Relaxed structures from a DFT study of interstitial N at the 1/2⟨111⟩ edge dislocation in W (Im-3m)

They can include metastable forms and reference structures, such as a clean host or a free molecule. Learned potentials proposed many of the starting structures, and made any amorphous part.

The defect in the dipole's cell (NW609), relaxed in PBEsol with the first 425 atoms held:
610
Lattice="39.8148 0 0 0.4843 31.2347 -2.5757 0 0 7.7272" pbc="T T T"
W 19.298 15.622 -1.289
W 0.711 15.689 -1.291
W 3.355 15.82 -1.294
W 16.659 15.759 -1.286
W 6.01 15.929 -1.294
W 14.012 15.882 -1.284
W 8.679 15.984 -1.291
W 11.351 15.967 -1.287
W 0.592 20.234 -1.29
W 19.429 20.182 -1.291
W 3.272 20.339 -1.292
W 16.762 20.297 -1.286
W 5.967 20.417 -1.292
W 11.377 20.444 -1.288
W 14.076 20.389 -1.286
W 8.672 20.455 -1.29
W 3.152 24.807 -1.289
W 16.925 24.777 -1.291
W 5.909 24.88 -1.291
W 8.663 24.918 -1.29
W 11.415 24.911 -1.289
W 14.168 24.861 -1.289
W 40.011 29.091 -1.287
W 3.028 29.21 -1.289
W 17.08 29.177 -1.29
W 5.849 29.31 -1.29
W 14.257 29.289 -1.29
W 8.653 29.368 -1.291
W 11.45 29.361 -1.29
W 5.374 9.097 -0.057
W 7.901 9.272 -0.063
W 0.574 0.068 -0.001
W 17.627 0.074 -0.002
W 3.426 0.197 -0.001
W 14.772 0.211 -0.003
W 6.273 0.311 -0.003
W 11.928 0.324 0
W 9.102 0.365 -0.002
W 23.455 4.192 0
W 34.573 4.195 0
W 20.657 4.295 0.002
W 37.372 4.295 -0.003
W 0.37 4.408 -0.006
W 17.84 4.415 0.005
W 3.21 4.536 -0.01
W 14.991 4.553 0.006
W 6.105 4.687 -0.01
W 12.079 4.715 -0.001
W 9.093 4.819 0
W 23.569 8.638 -0.002
W 26.292 8.576 -0.002
W 29.019 8.553 -0.001
W 31.748 8.574 0.001
W 34.474 8.634 0.002
W 20.855 8.729 0.001
W 37.193 8.722 -0.002
W 18.154 8.838 0.008
W 39.901 8.827 -0.008
W 2.76 8.949 -0.023
W 15.489 8.968 0.026
W 10.375 9.293 0.041
W 29.024 13.022 -0.001
W 31.713 13.048 0.002
W 23.664 13.137 -0.005
W 26.338 13.055 -0.004
W 34.39 13.124 0.003
W 37.052 13.234 0.002
W 21.007 13.252 -0.003
W 18.364 13.384 -0.001
W 39.701 13.363 0
W 2.523 13.502 -0.004
W 15.731 13.528 0.002
W 5.157 13.643 -0.005
W 7.801 13.742 -0.004
W 13.098 13.666 0.002
W 10.452 13.753 0
W 21.111 17.813 -0.002
W 18.472 17.949 0.001
W 39.592 17.923 -0.003
W 2.43 18.047 -0.005
W 5.097 18.148 -0.005
W 15.82 18.071 0.002
W 7.779 18.21 -0.003
W 10.468 18.217 0
W 13.151 18.166 0.002
W 18.644 22.481 -0.005
W 2.308 22.552 -0.002
W 5.031 22.632 -0.004
W 15.933 22.578 -0.001
W 7.758 22.681 -0.003
W 10.486 22.687 -0.001
W 13.212 22.651 0
W 18.875 26.91 -0.005
W 2.158 26.983 0
W 16.072 27.02 -0.002
W 4.952 27.076 -0.002
W 7.733 27.134 -0.003
W 10.508 27.145 -0.002
W 13.285 27.104 -0.001
W 38.972 31.217 -0.001
W 12.895 9.13 0.063
W 7.845 6.914 1.249
W 36.509 2.071 1.286
W 19.623 2.152 1.289
W 39.346 2.193 1.285
W 2.385 2.325 1.284
W 16.77 2.29 1.288
W 13.895 2.44 1.286
W 5.261 2.468 1.286
W 8.141 2.579 1.282
W 11.014 2.568 1.288
W 28.098 6.325 1.287
W 30.85 6.332 1.288
W 22.591 6.436 1.289
W 25.346 6.362 1.287
W 33.605 6.383 1.288
W 19.829 6.534 1.292
W 36.365 6.465 1.286
W 17.058 6.646 1.3
W 39.13 6.564 1.281
W 2.091 6.674 1.271
W 4.908 6.789 1.259
W 14.248 6.765 1.31
W 11.331 6.902 1.325
W 25.418 10.831 1.284
W 28.12 10.79 1.286
W 30.826 10.796 1.288
W 33.528 10.847 1.29
W 22.728 10.913 1.284
W 36.219 10.936 1.29
W 20.054 11.022 1.287
W 38.894 11.047 1.287
W 17.401 11.149 1.293
W 1.731 11.175 1.279
W 4.355 11.326 1.27
W 14.775 11.3 1.302
W 6.958 11.479 1.267
W 9.565 11.543 1.288
W 12.173 11.461 1.306
W 22.818 15.442 1.283
W 36.124 15.464 1.291
W 20.178 15.576 1.285
W 38.766 15.598 1.287
W 1.592 15.734 1.284
W 17.539 15.714 1.289
W 14.896 15.844 1.292
W 4.239 15.86 1.281
W 12.24 15.945 1.29
W 6.899 15.955 1.283
W 9.57 15.986 1.287
W 1.483 20.271 1.284
W 17.653 20.261 1.288
W 4.169 20.369 1.283
W 6.868 20.435 1.285
W 12.278 20.431 1.289
W 14.973 20.361 1.29
W 9.574 20.457 1.287
W 1.309 24.746 1.289
W 17.845 24.745 1.283
W 4.072 24.835 1.286
W 15.086 24.836 1.286
W 6.828 24.898 1.285
W 9.58 24.921 1.286
W 12.332 24.899 1.287
W 1.141 29.131 1.288
W 18.025 29.135 1.285
W 3.97 29.246 1.286
W 6.786 29.336 1.285
W 12.383 29.343 1.285
W 15.196 29.255 1.286
W 9.586 29.374 1.285
W 3.644 8.994 2.544
W 6.228 9.16 2.504
W 8.746 9.3 2.54
W 18.579 0.028 2.575
W 1.525 0.112 2.575
W 4.377 0.238 2.574
W 15.724 0.166 2.573
W 7.218 0.338 2.571
W 12.874 0.291 2.574
W 10.042 0.362 2.574
W 32.716 4.143 2.576
W 24.384 4.164 2.575
W 35.505 4.226 2.575
W 21.591 4.258 2.577
W 38.308 4.331 2.572
W 1.313 4.449 2.568
W 18.781 4.373 2.579
W 15.946 4.505 2.583
W 4.167 4.583 2.566
W 7.089 4.737 2.574
W 13.058 4.661 2.581
W 10.076 4.81 2.566
W 24.476 8.614 2.573
W 27.2 8.563 2.574
W 29.928 8.555 2.576
W 32.656 8.59 2.577
W 21.758 8.696 2.575
W 35.381 8.661 2.577
W 19.052 8.8 2.581
W 38.098 8.755 2.572
W 0.982 8.865 2.564
W 16.375 8.921 2.593
W 13.754 9.07 2.625
W 11.222 9.255 2.642
W 27.232 13.038 2.573
W 29.921 13.024 2.576
W 24.554 13.105 2.571
W 32.607 13.068 2.578
W 21.891 13.211 2.572
W 35.28 13.158 2.579
W 19.244 13.339 2.574
W 37.936 13.276 2.577
W 0.766 13.408 2.574
W 16.608 13.479 2.577
W 3.401 13.55 2.571
W 13.976 13.623 2.578
W 6.037 13.683 2.571
W 11.336 13.732 2.577
W 8.685 13.758 2.573
W 19.353 17.905 2.576
W 0.66 17.966 2.572
W 16.705 18.033 2.577
W 3.317 18.084 2.57
W 14.043 18.138 2.578
W 5.99 18.174 2.571
W 8.675 18.219 2.573
W 11.364 18.205 2.576
W 16.838 22.548 2.574
W 3.215 22.581 2.572
W 14.12 22.63 2.576
W 5.939 22.653 2.572
W 8.667 22.688 2.573
W 11.395 22.68 2.575
W 3.09 27.016 2.574
W 17.005 26.986 2.572
W 5.88 27.1 2.573
W 8.658 27.144 2.573
W 11.433 27.137 2.574
W 14.212 27.08 2.574
W 20.015 31.216 2.575
W 3.022 6.712 3.841
W 5.87 6.835 3.829
W 5.223 11.382 3.842
W 7.826 11.514 3.846
W 20.57 2.109 3.864
W 37.454 2.111 3.861
W 0.48 2.236 3.86
W 17.724 2.243 3.864
W 3.342 2.372 3.86
W 14.856 2.39 3.862
W 6.223 2.512 3.862
W 11.973 2.532 3.86
W 9.099 2.584 3.859
W 26.263 6.345 3.862
W 29.015 6.322 3.863
W 31.768 6.345 3.864
W 23.51 6.408 3.863
W 34.524 6.407 3.863
W 20.75 6.499 3.866
W 37.286 6.497 3.86
W 0.238 6.599 3.854
W 17.984 6.607 3.872
W 15.193 6.724 3.884
W 8.96 6.919 3.85
W 12.319 6.864 3.899
W 26.318 10.813 3.861
W 29.022 10.786 3.862
W 31.728 10.808 3.864
W 23.624 10.882 3.859
W 34.427 10.874 3.866
W 20.943 10.983 3.861
W 37.113 10.971 3.865
W 18.283 11.105 3.866
W 39.78 11.088 3.86
W 2.609 11.222 3.852
W 15.648 11.246 3.874
W 13.041 11.413 3.883
W 10.437 11.53 3.874
W 23.701 15.4 3.858
W 21.058 15.53 3.86
W 37.005 15.508 3.865
W 39.646 15.643 3.862
W 18.419 15.668 3.863
W 2.473 15.778 3.858
W 15.778 15.802 3.867
W 5.124 15.897 3.857
W 13.127 15.916 3.867
W 7.788 15.974 3.86
W 10.46 15.981 3.864
W 18.542 20.222 3.863
W 2.377 20.306 3.859
W 15.868 20.331 3.865
W 5.068 20.395 3.859
W 7.77 20.447 3.861
W 13.178 20.412 3.865
W 10.476 20.453 3.863
W 18.767 24.71 3.857
W 2.231 24.778 3.863
W 16.005 24.808 3.861
W 4.99 24.859 3.861
W 7.746 24.911 3.861
W 10.498 24.919 3.862
W 13.25 24.882 3.862
W 18.971 29.092 3.86
W 2.086 29.171 3.863
W 16.137 29.217 3.861
W 4.91 29.28 3.861
W 13.319 29.319 3.861
W 7.72 29.356 3.861
W 10.518 29.371 3.861
W 16.676 0.12 5.149
W 5.325 0.277 5.149
W 13.822 0.253 5.149
W 8.161 0.356 5.148
W 36.438 4.259 5.149
W 39.246 4.369 5.146
W 2.259 4.491 5.142
W 5.133 4.634 5.141
W 11.078 4.768 5.137
W 25.384 8.593 5.149
W 39.001 8.79 5.146
W 1.873 8.905 5.135
W 4.513 9.043 5.108
W 7.064 9.223 5.073
W 28.128 13.027 5.149
W 25.445 13.078 5.147
W 22.777 13.173 5.147
W 20.125 13.295 5.148
W 1.645 13.455 5.149
W 4.278 13.598 5.146
W 6.918 13.717 5.147
W 38.711 17.879 5.149
W 1.544 18.008 5.147
W 4.206 18.118 5.146
W 6.884 18.195 5.147
W 17.742 22.515 5.148
W 4.122 22.608 5.147
W 6.848 22.669 5.148
W 17.939 26.949 5.147
W 6.806 27.119 5.148
W 9.583 27.148 5.149
W 15.141 27.052 5.149
W 39.438 0.025 5.15
W 2.475 0.155 5.151
W 10.984 0.347 5.151
W 25.311 4.14 5.151
W 22.524 4.224 5.152
W 33.644 4.167 5.151
W 19.72 4.334 5.154
W 16.896 4.459 5.158
W 14.028 4.606 5.156
W 8.095 4.783 5.159
W 28.11 8.556 5.15
W 30.838 8.562 5.152
W 33.565 8.611 5.153
W 22.663 8.666 5.15
W 36.287 8.69 5.151
W 19.952 8.763 5.154
W 17.263 8.878 5.163
W 14.616 9.017 5.187
W 12.057 9.2 5.225
W 9.556 9.3 5.156
W 30.817 13.033 5.152
W 33.499 13.094 5.154
W 36.167 13.195 5.154
W 38.819 13.319 5.152
W 17.486 13.431 5.151
W 14.854 13.577 5.154
W 12.218 13.703 5.154
W 9.568 13.762 5.15
W 20.233 17.86 5.15
W 17.589 17.992 5.153
W 14.932 18.106 5.154
W 9.572 18.221 5.15
W 12.259 18.189 5.153
W 1.403 22.52 5.151
W 15.027 22.606 5.151
W 9.577 22.69 5.15
W 12.304 22.668 5.151
W 1.223 26.947 5.152
W 4.022 27.047 5.15
W 12.358 27.123 5.15
W 21.515 2.067 6.44
W 18.675 2.197 6.44
W 38.399 2.151 6.436
W 1.431 2.28 6.436
W 15.814 2.339 6.439
W 4.301 2.42 6.437
W 12.933 2.49 6.436
W 7.182 2.55 6.436
W 10.057 2.582 6.439
W 27.181 6.332 6.438
W 29.933 6.325 6.439
W 24.428 6.383 6.439
W 32.686 6.362 6.44
W 35.444 6.435 6.438
W 21.671 6.467 6.441
W 38.208 6.53 6.435
W 1.163 6.636 6.426
W 18.907 6.569 6.446
W 3.961 6.749 6.413
W 6.849 6.882 6.393
W 27.219 10.799 6.437
W 29.924 10.788 6.439
W 32.629 10.825 6.441
W 21.835 10.947 6.436
W 24.52 10.855 6.435
W 35.324 10.903 6.442
W 38.005 11.008 6.439
W 0.849 11.131 6.433
W 19.167 11.063 6.44
W 16.523 11.196 6.447
W 3.483 11.273 6.424
W 6.089 11.435 6.417
W 8.694 11.537 6.429
W 24.584 15.362 6.433
W 35.241 15.422 6.443
W 21.938 15.485 6.435
W 37.886 15.553 6.44
W 16.128 6.685 6.456
W 13.293 6.811 6.466
W 10.273 6.922 6.451
W 13.906 11.357 6.457
W 11.304 11.501 6.455
W 27.292 19.731 -1.315
W 29.909 19.691 -1.293
W 32.515 19.803 -1.275
W 24.69 19.889 -1.31
W 22.073 20.047 -1.298
W 35.119 19.967 -1.279
W 37.751 20.11 -1.286
W 27.972 24.181 -1.334
W 25.214 24.427 -1.322
W 31.746 24.353 -1.257
W 34.662 24.488 -1.268
W 22.443 24.561 -1.306
W 37.438 24.606 -1.276
W 0.391 24.713 -1.285
W 19.684 24.674 -1.296
W 28.544 28.629 -1.275
W 31.429 28.711 -1.29
W 25.65 28.762 -1.288
W 34.305 28.826 -1.283
W 22.772 28.912 -1.289
W 37.168 28.965 -1.285
W 19.916 29.05 -1.291
N 29.818 24.948 -0.872
W 26.536 22.029 -0.067
W 26.238 4.12 0.001
W 29.011 4.095 0.001
W 31.788 4.124 0.002
W 26.379 17.536 -0.006
W 29.03 17.476 -0.006
W 31.682 17.521 -0.001
W 34.32 17.641 0
W 23.742 17.667 -0.008
W 36.954 17.785 0
W 29.051 21.89 -0.011
W 23.973 22.224 -0.033
W 34.094 22.2 0.033
W 36.73 22.334 0.013
W 21.328 22.364 -0.013
W 39.414 22.451 0.003
W 27.412 26.499 0.021
W 33.477 26.604 0.011
W 24.539 26.65 -0.005
W 21.686 26.791 -0.008
W 36.346 26.754 0.011
W 39.167 26.874 0.004
W 27.61 30.895 0.002
W 30.438 30.891 0.009
W 24.772 30.994 0.003
W 33.274 30.97 0.004
W 21.918 31.127 0.001
W 36.123 31.09 0
W 31.541 22.006 0.056
W 30.626 26.594 0.066
W 29.407 24.354 1.149
W 25.277 1.926 1.289
W 28.079 1.869 1.292
W 30.876 1.891 1.29
W 22.458 2.029 1.289
W 33.686 1.965 1.289
W 25.469 15.326 1.281
W 28.136 15.26 1.284
W 30.809 15.267 1.287
W 33.474 15.344 1.291
W 28.164 19.708 1.269
W 30.781 19.718 1.297
W 25.555 19.826 1.266
W 33.382 19.852 1.3
W 22.947 19.996 1.275
W 35.994 20.017 1.294
W 20.312 20.137 1.284
W 38.634 20.152 1.288
W 26.216 24.376 1.25
W 32.746 24.392 1.329
W 23.376 24.519 1.267
W 35.584 24.531 1.308
W 20.604 24.637 1.278
W 38.362 24.642 1.294
W 26.618 28.716 1.298
W 29.497 28.673 1.313
W 32.403 28.756 1.307
W 23.731 28.863 1.289
W 35.263 28.874 1.292
W 20.865 29.006 1.285
W 38.119 29.008 1.291
W 27.383 21.988 2.498
W 24.845 22.174 2.532
W 27.163 4.106 2.576
W 29.937 4.099 2.577
W 27.26 17.507 2.568
W 29.913 17.48 2.572
W 24.619 17.62 2.569
W 32.563 17.555 2.576
W 35.199 17.689 2.577
W 21.989 17.765 2.572
W 37.832 17.832 2.574
W 29.872 21.968 2.58
W 32.391 22.066 2.631
W 34.966 22.241 2.6
W 22.218 22.322 2.558
W 19.542 22.442 2.569
W 37.622 22.376 2.584
W 0.501 22.486 2.577
W 28.51 26.432 2.583
W 31.514 26.511 2.591
W 25.512 26.589 2.573
W 22.634 26.745 2.565
W 34.438 26.66 2.586
W 37.289 26.794 2.584
W 19.809 26.872 2.57
W 40.104 26.911 2.578
W 28.55 30.884 2.586
W 31.381 30.906 2.586
W 25.722 30.953 2.582
W 34.226 31.011 2.581
W 22.87 31.082 2.578
W 37.073 31.132 2.575
W 29.033 19.69 3.845
W 26.424 19.778 3.839
W 23.82 19.946 3.847
W 27.226 24.334 3.777
W 30.81 24.286 3.772
W 24.318 24.48 3.832
W 21.525 24.599 3.85
W 26.212 1.9 3.866
W 29.009 1.87 3.869
W 31.81 1.908 3.867
W 23.4 1.99 3.865
W 34.627 1.999 3.864
W 26.356 15.297 3.857
W 29.027 15.254 3.86
W 31.698 15.286 3.864
W 34.359 15.38 3.867
W 31.641 19.763 3.875
W 34.248 19.909 3.876
W 21.194 20.093 3.856
W 36.871 20.064 3.868
W 39.52 20.194 3.862
W 33.712 24.448 3.898
W 36.514 24.567 3.876
W 39.284 24.678 3.87
W 27.586 28.66 3.879
W 30.455 28.663 3.88
W 24.692 28.81 3.865
W 33.347 28.78 3.868
W 36.215 28.919 3.867
W 21.818 28.96 3.861
W 39.066 29.05 3.866
W 28.145 17.484 5.144
W 30.798 17.495 5.149
W 25.499 17.575 5.144
W 22.865 17.716 5.146
W 28.227 21.921 5.095
W 25.703 22.122 5.092
W 23.1 22.276 5.126
W 20.438 22.403 5.142
W 26.48 26.527 5.143
W 23.581 26.702 5.14
W 20.747 26.834 5.143
W 28.087 4.098 5.152
W 30.862 4.109 5.153
W 33.441 17.597 5.151
W 36.076 17.737 5.153
W 30.71 21.96 5.189
W 33.235 22.141 5.197
W 35.845 22.29 5.169
W 38.515 22.415 5.158
W 29.507 26.334 5.207
W 32.509 26.555 5.15
W 35.398 26.709 5.163
W 38.228 26.835 5.156
W 26.67 30.913 5.156
W 29.494 30.872 5.161
W 32.328 30.939 5.154
W 23.821 31.037 5.153
W 35.173 31.048 5.153
W 20.966 31.172 5.152
W 38.024 31.175 5.15
W 27.146 1.881 6.444
W 29.941 1.875 6.445
W 32.747 1.935 6.442
W 24.341 1.955 6.441
W 35.569 2.035 6.439
W 27.245 15.275 6.434
W 29.918 15.257 6.438
W 32.587 15.312 6.441
